Relaxed structures from a DFT study of Ge on Co's site at the basal ⟨a⟩ edge dislocation in Co (P63/mmc)

They can include metastable forms and reference structures, such as a clean host or a free molecule. Learned potentials proposed many of the starting structures, and made any amorphous part.

The defect in the dipole's cell (Co743Ge, net moment 1231.9 μB), relaxed in RPBE with the first 506 atoms held:
744
Lattice="39.1538 0 0 0.0682 24.4975 2.1788 0 0 8.7151" pbc="T T T"
Co 9.427 5.296 0.511
Co 12.111 5.293 0.528
Co 4.012 5.225 0.642
Co 6.728 5.303 0.561
Co 14.832 5.261 0.603
Co 38.115 0.956 0.746
Co 1.569 1.085 0.725
Co 17.309 1.12 0.718
Co 4.181 1.202 0.7
Co 14.694 1.227 0.691
Co 6.795 1.272 0.68
Co 9.428 1.291 0.673
Co 12.07 1.279 0.676
Co 25.227 4.828 0.71
Co 27.77 4.785 0.712
Co 30.311 4.782 0.713
Co 32.853 4.818 0.712
Co 22.678 4.904 0.705
Co 35.397 4.888 0.71
Co 20.113 5.01 0.694
Co 37.952 4.985 0.704
Co 1.378 5.101 0.686
Co 17.511 5.135 0.667
Co 5.88 9.446 0.857
Co 10.704 9.447 0.927
Co 8.297 9.457 0.914
Co 13.114 9.45 0.887
Co 8.098 3.301 1.234
Co 10.758 3.294 1.22
Co 2.815 3.167 1.345
Co 16.056 3.208 1.316
Co 5.452 3.277 1.287
Co 13.414 3.287 1.257
Co 34.178 2.823 1.438
Co 21.295 2.939 1.408
Co 36.756 2.914 1.421
Co 0.197 3.033 1.391
Co 18.688 3.068 1.37
Co 26.546 6.84 1.409
Co 29.05 6.818 1.407
Co 31.555 6.834 1.409
Co 24.046 6.899 1.417
Co 34.058 6.886 1.416
Co 21.556 6.989 1.432
Co 36.555 6.968 1.428
Co 39.034 7.077 1.449
Co 33.972 10.98 1.388
Co 21.711 11.099 1.433
Co 36.426 11.074 1.426
Co 19.091 7.109 1.463
Co 2.326 7.209 1.496
Co 16.668 7.256 1.538
Co 19.27 11.233 1.478
Co 38.873 11.199 1.466
Co 2.159 11.333 1.507
Co 16.831 11.371 1.524
Co 38.774 15.333 1.453
Co 2.073 15.455 1.482
Co 4.541 15.55 1.504
Co 16.923 15.485 1.489
Co 7.018 15.61 1.521
Co 9.498 15.634 1.53
Co 11.977 15.621 1.527
Co 14.454 15.571 1.511
Co 4.726 7.351 1.606
Co 4.603 11.448 1.552
Co 7.053 11.51 1.598
Co 9.497 11.519 1.625
Co 11.937 11.513 1.614
Co 14.385 11.471 1.573
Co 7.105 7.394 1.748
Co 14.284 7.38 1.679
Co 9.499 7.357 1.81
Co 11.901 7.366 1.789
Co 8.084 5.301 2.708
Co 10.768 5.293 2.689
Co 13.466 5.29 2.739
Co 2.685 5.163 2.847
Co 16.184 5.202 2.819
Co 5.364 5.279 2.782
Co 24.104 8.946 2.848
Co 26.58 8.887 2.831
Co 29.059 8.865 2.824
Co 31.539 8.88 2.83
Co 34.017 8.931 2.846
Co 36.408 13.135 2.837
Co 36.815 0.895 2.934
Co 0.264 1.021 2.915
Co 2.875 1.147 2.892
Co 18.617 1.054 2.909
Co 5.487 1.244 2.867
Co 16.001 1.18 2.883
Co 8.109 1.286 2.854
Co 10.75 1.288 2.852
Co 13.384 1.26 2.861
Co 26.499 4.802 2.89
Co 29.041 4.779 2.891
Co 31.582 4.795 2.891
Co 34.124 4.849 2.89
Co 23.953 4.862 2.887
Co 36.673 4.933 2.886
Co 0.084 5.042 2.875
Co 21.398 4.954 2.88
Co 18.818 5.07 2.862
Co 21.639 9.041 2.872
Co 36.488 9.019 2.867
Co 38.945 9.135 2.894
Co 19.189 9.169 2.905
Co 2.234 9.27 2.934
Co 19.297 13.301 2.887
Co 38.848 13.268 2.879
Co 2.138 13.397 2.919
Co 16.854 13.429 2.932
Co 38.682 17.392 2.898
Co 2 17.507 2.923
Co 17 17.535 2.927
Co 4.494 17.596 2.936
Co 14.507 17.618 2.94
Co 6.996 17.656 2.944
Co 9.501 17.681 2.947
Co 12.005 17.668 2.946
Co 1.774 21.559 2.94
Co 17.234 21.588 2.938
Co 4.356 21.657 2.92
Co 6.929 21.723 2.91
Co 12.077 21.736 2.91
Co 14.652 21.68 2.919
Co 9.502 21.751 2.907
Co 16.754 9.315 2.956
Co 4.665 9.403 2.997
Co 14.325 9.43 3.032
Co 4.591 13.5 2.958
Co 14.402 13.522 2.971
Co 7.047 13.562 2.987
Co 9.499 13.581 2.998
Co 11.949 13.57 2.994
Co 38.328 21.434 2.974
Co 9.501 9.449 3.107
Co 7.091 9.462 3.068
Co 11.908 9.45 3.091
Co 6.774 3.299 3.437
Co 9.428 3.297 3.399
Co 12.088 3.293 3.412
Co 1.503 3.099 3.549
Co 17.375 3.14 3.523
Co 4.133 3.23 3.496
Co 14.736 3.26 3.465
Co 35.466 2.864 3.609
Co 19.995 3.001 3.57
Co 38.051 2.971 3.586
Co 27.798 6.824 3.586
Co 30.302 6.821 3.586
Co 22.799 6.94 3.602
Co 25.295 6.865 3.591
Co 32.807 6.855 3.591
Co 35.308 6.923 3.6
Co 20.319 7.046 3.622
Co 37.798 7.02 3.615
Co 1.109 7.141 3.646
Co 35.2 11.022 3.585
Co 37.65 11.134 3.625
Co 20.49 11.164 3.634
Co 37.553 15.265 3.612
Co 0.845 15.397 3.647
Co 3.142 19.59 3.646
Co 15.861 19.616 3.647
Co 5.689 19.667 3.643
Co 8.231 19.712 3.642
Co 10.772 19.718 3.642
Co 13.314 19.685 3.644
Co 36.955 23.383 3.635
Co 0.411 23.512 3.613
Co 18.601 23.545 3.607
Co 3.012 23.633 3.595
Co 5.606 23.722 3.579
Co 13.402 23.739 3.573
Co 15.998 23.662 3.589
Co 8.2 23.768 3.565
Co 10.802 23.773 3.561
Co 17.873 7.18 3.671
Co 3.531 7.281 3.721
Co 0.939 11.266 3.665
Co 18.051 11.304 3.68
Co 3.38 11.396 3.708
Co 15.61 11.429 3.727
Co 18.152 15.428 3.654
Co 3.305 15.506 3.672
Co 15.69 15.533 3.68
Co 5.779 15.585 3.692
Co 8.258 15.627 3.706
Co 10.738 15.632 3.709
Co 13.216 15.601 3.699
Co 0.583 19.487 3.654
Co 15.473 7.331 3.782
Co 5.828 11.487 3.755
Co 8.277 11.519 3.794
Co 10.717 11.517 3.803
Co 13.16 11.499 3.775
Co 5.916 7.396 3.861
Co 13.095 7.382 3.925
Co 8.299 7.373 3.97
Co 10.701 7.354 3.988
Co 6.728 5.302 4.919
Co 9.427 5.296 4.868
Co 12.111 5.294 4.886
Co 14.694 1.227 5.049
Co 6.795 1.272 5.037
Co 9.428 1.291 5.031
Co 12.07 1.279 5.034
Co 1.378 5.101 5.043
Co 17.511 5.135 5.024
Co 4.011 5.226 4.999
Co 14.831 5.261 4.96
Co 25.342 8.911 5.017
Co 27.82 8.871 5.004
Co 30.299 8.868 5.004
Co 32.779 8.901 5.016
Co 22.87 8.989 5.038
Co 35.254 8.971 5.035
Co 37.628 13.2 5.037
Co 38.115 0.956 5.104
Co 1.569 1.085 5.083
Co 17.309 1.12 5.075
Co 4.181 1.202 5.058
Co 25.227 4.828 5.067
Co 27.77 4.785 5.07
Co 30.311 4.782 5.07
Co 32.853 4.818 5.07
Co 22.678 4.904 5.063
Co 35.397 4.888 5.068
Co 20.113 5.01 5.052
Co 37.952 4.985 5.061
Co 20.412 9.102 5.065
Co 37.719 9.074 5.058
Co 1.014 9.201 5.09
Co 17.97 9.241 5.106
Co 3.45 9.34 5.14
Co 0.915 13.334 5.078
Co 18.077 13.368 5.088
Co 3.363 13.453 5.117
Co 15.628 13.481 5.131
Co 0.76 17.452 5.092
Co 3.245 17.555 5.109
Co 5.744 17.63 5.119
Co 13.257 17.647 5.123
Co 15.755 17.58 5.113
Co 8.248 17.673 5.125
Co 10.753 17.679 5.126
Co 0.477 21.499 5.134
Co 3.067 21.612 5.108
Co 15.941 21.639 5.106
Co 5.642 21.695 5.093
Co 8.215 21.742 5.087
Co 10.789 21.749 5.087
Co 13.364 21.713 5.092
Co 5.88 9.446 5.214
Co 15.539 9.382 5.171
Co 13.114 9.45 5.245
Co 5.819 13.536 5.153
Co 8.274 13.576 5.174
Co 10.724 13.579 5.176
Co 13.175 13.552 5.164
Co 10.704 9.447 5.285
Co 8.297 9.457 5.272
Co 5.452 3.278 5.645
Co 8.099 3.301 5.591
Co 10.759 3.294 5.577
Co 13.414 3.287 5.615
Co 0.197 3.033 5.748
Co 18.688 3.068 5.727
Co 2.815 3.167 5.703
Co 16.056 3.208 5.674
Co 33.972 10.98 5.746
Co 6.902 23.75 5.75
Co 9.5 23.775 5.739
Co 12.103 23.761 5.744
Co 34.178 2.823 5.795
Co 21.295 2.939 5.766
Co 36.756 2.914 5.778
Co 26.546 6.84 5.767
Co 29.05 6.818 5.765
Co 31.555 6.834 5.767
Co 24.046 6.899 5.774
Co 34.058 6.886 5.774
Co 21.556 6.989 5.789
Co 36.555 6.968 5.786
Co 19.091 7.109 5.82
Co 39.034 7.077 5.806
Co 21.711 11.099 5.791
Co 36.426 11.074 5.784
Co 19.27 11.233 5.835
Co 38.873 11.199 5.823
Co 38.774 15.333 5.81
Co 2.073 15.455 5.839
Co 16.923 15.485 5.847
Co 38.447 19.429 5.842
Co 1.865 19.542 5.828
Co 4.416 19.633 5.823
Co 17.138 19.57 5.829
Co 6.96 19.694 5.821
Co 9.501 19.72 5.82
Co 12.043 19.706 5.822
Co 14.587 19.655 5.824
Co 38.261 23.447 5.803
Co 1.712 23.575 5.783
Co 17.298 23.608 5.777
Co 4.309 23.683 5.766
Co 14.7 23.706 5.76
Co 2.326 7.209 5.854
Co 16.668 7.256 5.895
Co 2.159 11.333 5.865
Co 4.603 11.448 5.91
Co 16.831 11.371 5.882
Co 14.385 11.471 5.93
Co 4.541 15.55 5.861
Co 7.018 15.61 5.879
Co 9.498 15.634 5.888
Co 11.977 15.621 5.884
Co 14.454 15.571 5.869
Co 4.726 7.352 5.964
Co 14.284 7.38 6.036
Co 7.053 11.51 5.956
Co 9.497 11.519 5.982
Co 11.937 11.513 5.972
Co 7.105 7.393 6.106
Co 11.901 7.366 6.147
Co 9.498 7.357 6.167
Co 10.768 5.293 7.047
Co 5.364 5.28 7.14
Co 8.084 5.301 7.065
Co 13.467 5.29 7.097
Co 2.875 1.147 7.249
Co 5.487 1.244 7.225
Co 16.001 1.18 7.24
Co 8.109 1.286 7.211
Co 10.75 1.288 7.21
Co 13.385 1.26 7.218
Co 26.499 4.802 7.247
Co 29.041 4.779 7.249
Co 31.582 4.795 7.249
Co 34.124 4.849 7.248
Co 23.953 4.862 7.244
Co 36.673 4.933 7.244
Co 0.084 5.042 7.233
Co 21.398 4.954 7.237
Co 18.818 5.07 7.22
Co 2.685 5.163 7.205
Co 16.184 5.202 7.176
Co 24.104 8.946 7.205
Co 26.58 8.887 7.188
Co 29.059 8.865 7.181
Co 31.539 8.88 7.188
Co 34.017 8.931 7.204
Co 21.639 9.041 7.229
Co 36.488 9.019 7.225
Co 36.408 13.135 7.194
Co 19.297 13.3 7.245
Co 38.848 13.268 7.237
Co 36.815 0.895 7.292
Co 0.264 1.021 7.273
Co 18.617 1.054 7.266
Co 38.945 9.135 7.252
Co 19.189 9.169 7.262
Co 2.234 9.27 7.291
Co 16.754 9.314 7.314
Co 2.138 13.397 7.276
Co 16.854 13.429 7.289
Co 4.591 13.5 7.315
Co 14.402 13.522 7.328
Co 7.047 13.562 7.345
Co 38.682 17.392 7.256
Co 2 17.507 7.28
Co 17.001 17.535 7.285
Co 4.494 17.596 7.293
Co 14.507 17.618 7.297
Co 6.996 17.656 7.302
Co 9.501 17.681 7.305
Co 12.005 17.668 7.304
Co 38.328 21.434 7.332
Co 1.774 21.558 7.298
Co 17.234 21.588 7.296
Co 4.356 21.658 7.278
Co 6.929 21.723 7.268
Co 12.077 21.736 7.267
Co 14.652 21.68 7.276
Co 9.502 21.751 7.265
Co 4.665 9.403 7.354
Co 14.325 9.43 7.389
Co 7.091 9.461 7.426
Co 11.908 9.45 7.449
Co 9.499 13.581 7.356
Co 11.949 13.57 7.351
Co 9.501 9.449 7.464
Co 6.773 3.299 7.794
Co 9.428 3.296 7.756
Co 12.088 3.293 7.769
Co 14.736 3.26 7.823
Co 19.995 3.001 7.927
Co 38.051 2.971 7.944
Co 1.503 3.099 7.906
Co 17.375 3.14 7.881
Co 4.133 3.23 7.853
Co 27.798 6.824 7.944
Co 30.302 6.821 7.944
Co 25.295 6.865 7.948
Co 32.807 6.855 7.948
Co 35.2 11.022 7.943
Co 5.605 23.722 7.937
Co 13.402 23.739 7.93
Co 15.998 23.662 7.947
Co 8.2 23.768 7.922
Co 10.802 23.773 7.919
Co 35.466 2.864 7.967
Co 22.799 6.94 7.959
Co 35.308 6.923 7.958
Co 20.319 7.046 7.98
Co 37.798 7.02 7.973
Co 1.109 7.141 8.003
Co 17.873 7.18 8.028
Co 37.65 11.134 7.982
Co 20.49 11.164 7.992
Co 0.939 11.266 8.022
Co 18.051 11.304 8.037
Co 37.553 15.265 7.969
Co 0.845 15.397 8.005
Co 18.152 15.428 8.011
Co 3.305 15.506 8.03
Co 15.69 15.532 8.037
Co 5.779 15.585 8.049
Co 0.583 19.487 8.012
Co 3.142 19.59 8.003
Co 15.861 19.616 8.005
Co 5.689 19.667 8
Co 8.231 19.712 7.999
Co 10.772 19.718 8
Co 13.314 19.685 8.001
Co 36.955 23.383 7.993
Co 0.411 23.512 7.971
Co 18.601 23.545 7.965
Co 3.012 23.633 7.953
Co 3.531 7.281 8.078
Co 15.473 7.33 8.139
Co 3.38 11.396 8.066
Co 15.61 11.429 8.085
Co 5.828 11.487 8.112
Co 13.16 11.5 8.132
Co 8.258 15.627 8.063
Co 10.738 15.632 8.067
Co 13.216 15.601 8.056
Co 5.916 7.397 8.218
Co 8.276 11.519 8.152
Co 10.717 11.517 8.16
Co 8.298 7.372 8.327
Co 10.701 7.354 8.346
Co 13.095 7.382 8.282
Co 25.342 8.911 9.374
Co 27.82 8.871 9.362
Co 30.299 8.868 9.361
Co 32.779 8.901 9.373
Co 22.87 8.989 9.395
Co 35.254 8.971 9.392
Co 20.412 9.102 9.423
Co 37.719 9.074 9.416
Co 1.014 9.201 9.448
Co 37.628 13.2 9.395
Co 0.915 13.334 9.435
Co 18.077 13.368 9.446
Co 0.76 17.452 9.449
Co 5.642 21.695 9.45
Co 8.215 21.742 9.444
Co 10.789 21.749 9.444
Co 13.364 21.713 9.449
Co 17.97 9.241 9.464
Co 3.45 9.34 9.498
Co 15.539 9.382 9.529
Co 3.363 13.453 9.475
Co 5.819 13.536 9.511
Co 15.628 13.481 9.489
Co 8.274 13.576 9.531
Co 10.724 13.579 9.534
Co 13.175 13.551 9.521
Co 3.245 17.555 9.466
Co 5.744 17.63 9.477
Co 13.257 17.647 9.48
Co 15.755 17.58 9.471
Co 8.248 17.673 9.482
Co 10.753 17.679 9.484
Co 0.477 21.499 9.492
Co 3.066 21.612 9.465
Co 15.941 21.639 9.463
Co 1.712 23.575 10.14
Co 17.298 23.608 10.134
Co 4.309 23.683 10.124
Co 6.902 23.75 10.108
Co 14.7 23.706 10.117
Co 9.5 23.776 10.097
Co 12.103 23.761 10.102
Co 38.447 19.429 10.2
Co 1.865 19.542 10.185
Co 4.416 19.632 10.18
Co 17.138 19.57 10.187
Co 6.96 19.694 10.178
Co 9.501 19.72 10.178
Co 12.043 19.706 10.179
Co 14.587 19.655 10.181
Co 38.261 23.447 10.16
Co 19.922 0.989 0.74
Co 27.722 0.726 0.788
Co 30.323 0.725 0.791
Co 25.127 0.774 0.775
Co 32.922 0.763 0.779
Co 35.516 0.841 0.763
Co 22.528 0.866 0.758
Co 33.906 15.071 1.342
Co 29.03 2.746 1.446
Co 23.881 2.838 1.43
Co 26.457 2.772 1.442
Co 31.604 2.765 1.445
Co 26.615 10.935 1.366
Co 29.066 10.916 1.358
Co 31.517 10.928 1.365
Co 24.161 10.996 1.394
Co 24.247 15.092 1.35
Co 21.818 15.226 1.417
Co 36.336 15.194 1.409
Co 19.379 15.365 1.459
Co 26.683 17.085 2.61
Co 29.108 17.096 2.57
Co 31.491 17.111 2.595
Co 29.072 12.974 2.734
Co 31.514 12.979 2.75
Co 24.308 17.139 2.738
Co 33.866 17.119 2.715
Co 24.18 13.046 2.798
Co 26.629 12.983 2.754
Co 33.964 13.029 2.792
Co 21.737 13.163 2.843
Co 21.913 17.286 2.848
Co 36.251 17.255 2.839
Co 23.827 0.815 2.944
Co 34.219 0.796 2.95
Co 21.226 0.924 2.928
Co 19.475 17.422 2.902
Co 26.424 0.745 2.961
Co 29.022 0.72 2.971
Co 31.625 0.738 2.964
Co 22.447 21.331 3.008
Co 35.705 21.301 3.021
Co 19.827 21.467 2.964
Co 25.082 21.22 3.064
Co 27.746 21.213 3.113
Co 30.419 21.196 3.122
Co 33.066 21.208 3.078
Co 27.875 15.034 3.443
Co 30.281 15.043 3.436
Co 27.841 10.921 3.539
Co 30.291 10.917 3.538
Co 32.695 15.038 3.486
Co 25.463 15.054 3.488
Co 25.169 2.801 3.616
Co 27.743 2.753 3.624
Co 30.317 2.75 3.625
Co 32.891 2.79 3.621
Co 22.59 2.885 3.599
Co 32.745 10.948 3.553
Co 22.935 11.043 3.592
Co 25.387 10.959 3.557
Co 35.122 15.126 3.558
Co 23.032 15.152 3.566
Co 20.6 15.297 3.619
Co 21.209 23.414 3.626
Co 34.498 19.245 3.731
Co 23.631 19.268 3.722
Co 20.997 19.399 3.671
Co 37.149 19.369 3.678
Co 18.416 19.517 3.655
Co 26.447 23.217 3.674
Co 29.081 23.199 3.68
Co 31.723 23.219 3.674
Co 23.826 23.296 3.65
Co 34.343 23.275 3.659
Co 26.329 19.184 3.822
Co 31.782 19.19 3.822
Co 29.123 19.186 3.877
Co 27.887 17.126 4.745
Co 30.296 17.118 4.747
Co 25.497 17.086 4.842
Co 32.676 17.096 4.824
Co 27.852 12.973 4.92
Co 30.292 12.974 4.916
Co 32.738 12.997 4.948
Co 25.405 13.009 4.954
Co 22.957 13.097 4.999
Co 35.187 13.075 4.994
Co 20.518 13.231 5.044
Co 23.116 17.21 4.98
Co 35.052 17.183 4.966
Co 27.723 0.726 5.148
Co 30.325 0.725 5.148
Co 25.124 0.775 5.131
Co 32.924 0.763 5.135
Co 35.516 0.842 5.12
Co 22.526 0.866 5.114
Co 19.922 0.989 5.097
Co 37.46 17.325 5.054
Co 20.701 17.356 5.06
Co 18.242 17.481 5.096
Co 18.527 21.531 5.128
Co 34.388 21.244 5.226
Co 23.769 21.263 5.213
Co 21.133 21.4 5.162
Co 37.02 21.368 5.174
Co 26.417 21.2 5.277
Co 29.074 21.201 5.309
Co 31.739 21.195 5.283
Co 26.672 15.036 5.641
Co 29.078 15.043 5.612
Co 31.487 15.033 5.637
Co 26.614 10.935 5.724
Co 29.066 10.916 5.716
Co 31.517 10.928 5.722
Co 24.246 15.088 5.708
Co 33.908 15.071 5.7
Co 29.03 2.746 5.804
Co 23.881 2.838 5.787
Co 26.456 2.772 5.8
Co 31.604 2.765 5.802
Co 24.161 10.996 5.752
Co 21.817 15.224 5.774
Co 36.337 15.194 5.767
Co 19.378 15.364 5.817
Co 19.702 19.459 5.84
Co 33.036 23.24 5.845
Co 25.133 23.255 5.839
Co 35.649 23.325 5.826
Co 22.517 23.35 5.814
Co 19.903 23.481 5.794
Co 25.014 19.214 5.936
Co 22.306 19.335 5.866
Co 35.836 19.307 5.878
Co 27.76 23.209 5.861
Co 30.405 23.209 5.854
Co 27.723 19.2 6.005
Co 30.402 19.197 6.016
Co 33.142 19.205 5.95
Co 29.08 17.138 6.906
Co 31.477 17.113 6.946
Co 26.691 17.114 6.953
Co 26.629 12.986 7.113
Co 29.072 12.977 7.093
Co 31.513 12.98 7.108
Co 33.963 13.029 7.15
Co 24.31 17.143 7.089
Co 33.856 17.121 7.074
Co 24.179 13.046 7.156
Co 21.737 13.163 7.201
Co 21.915 17.286 7.206
Co 36.248 17.255 7.197
Co 26.422 0.745 7.318
Co 29.024 0.72 7.328
Co 31.626 0.74 7.322
Co 23.826 0.816 7.302
Co 34.22 0.798 7.307
Co 21.226 0.925 7.285
Co 19.476 17.422 7.26
Co 19.826 21.467 7.322
Co 25.073 21.227 7.415
Co 33.073 21.213 7.431
Co 22.441 21.335 7.362
Co 35.706 21.301 7.379
Co 27.745 21.193 7.482
Co 30.429 21.202 7.472
Co 30.282 15.043 7.797
Co 32.694 15.041 7.843
Co 25.46 15.051 7.849
Co 27.875 15.051 7.798
Co 27.841 10.92 7.896
Co 30.291 10.918 7.895
Co 32.745 10.948 7.911
Co 22.935 11.043 7.95
Co 25.388 10.96 7.914
Co 35.121 15.127 7.915
Co 23.032 15.155 7.923
Co 30.317 2.75 7.983
Co 25.169 2.8 7.974
Co 27.743 2.753 7.981
Co 32.891 2.79 7.979
Co 22.59 2.885 7.957
Co 20.599 15.296 7.977
Co 20.997 19.399 8.03
Co 37.149 19.368 8.035
Co 18.416 19.517 8.011
Co 26.438 23.221 8.027
Co 29.089 23.2 8.034
Co 31.728 23.222 8.03
Co 23.82 23.3 8.006
Co 34.344 23.277 8.017
Co 21.208 23.416 7.984
Co 26.304 19.2 8.12
Co 34.498 19.247 8.09
Co 23.622 19.273 8.062
Co 29.122 19.206 8.17
Co 31.791 19.197 8.153
Co 27.881 17.103 9.099
Co 30.285 17.135 9.098
Co 25.498 17.099 9.196
Co 32.668 17.098 9.179
Co 25.403 13.008 9.311
Co 27.852 12.975 9.275
Co 30.293 12.973 9.273
Co 32.738 12.999 9.306
Co 23.116 17.214 9.337
Co 35.048 17.183 9.321
Co 22.957 13.099 9.357
Co 35.187 13.075 9.351
Co 20.518 13.231 9.402
Co 37.459 17.325 9.411
Co 20.702 17.357 9.418
Co 18.241 17.481 9.453
Co 21.132 21.401 9.52
Co 37.02 21.367 9.532
Co 18.527 21.531 9.486
Co 26.384 21.23 9.616
Co 31.755 21.205 9.631
Co 34.386 21.243 9.586
Co 23.756 21.277 9.564
Co 29.111 21.227 9.652
Co 26.67 15.033 9.996
Co 29.076 15.039 9.965
Co 31.483 15.036 9.994
Co 22.309 19.338 10.227
Co 35.836 19.305 10.235
Co 19.701 19.459 10.197
Co 27.759 23.206 10.21
Co 30.412 23.206 10.214
Co 33.039 23.244 10.206
Co 25.127 23.251 10.198
Co 35.649 23.325 10.183
Co 22.513 23.354 10.175
Co 19.903 23.481 10.153
Co 24.909 19.21 10.277
Co 33.126 19.203 10.314
Ge 27.727 19.2 10.354
Co 30.514 19.196 10.367
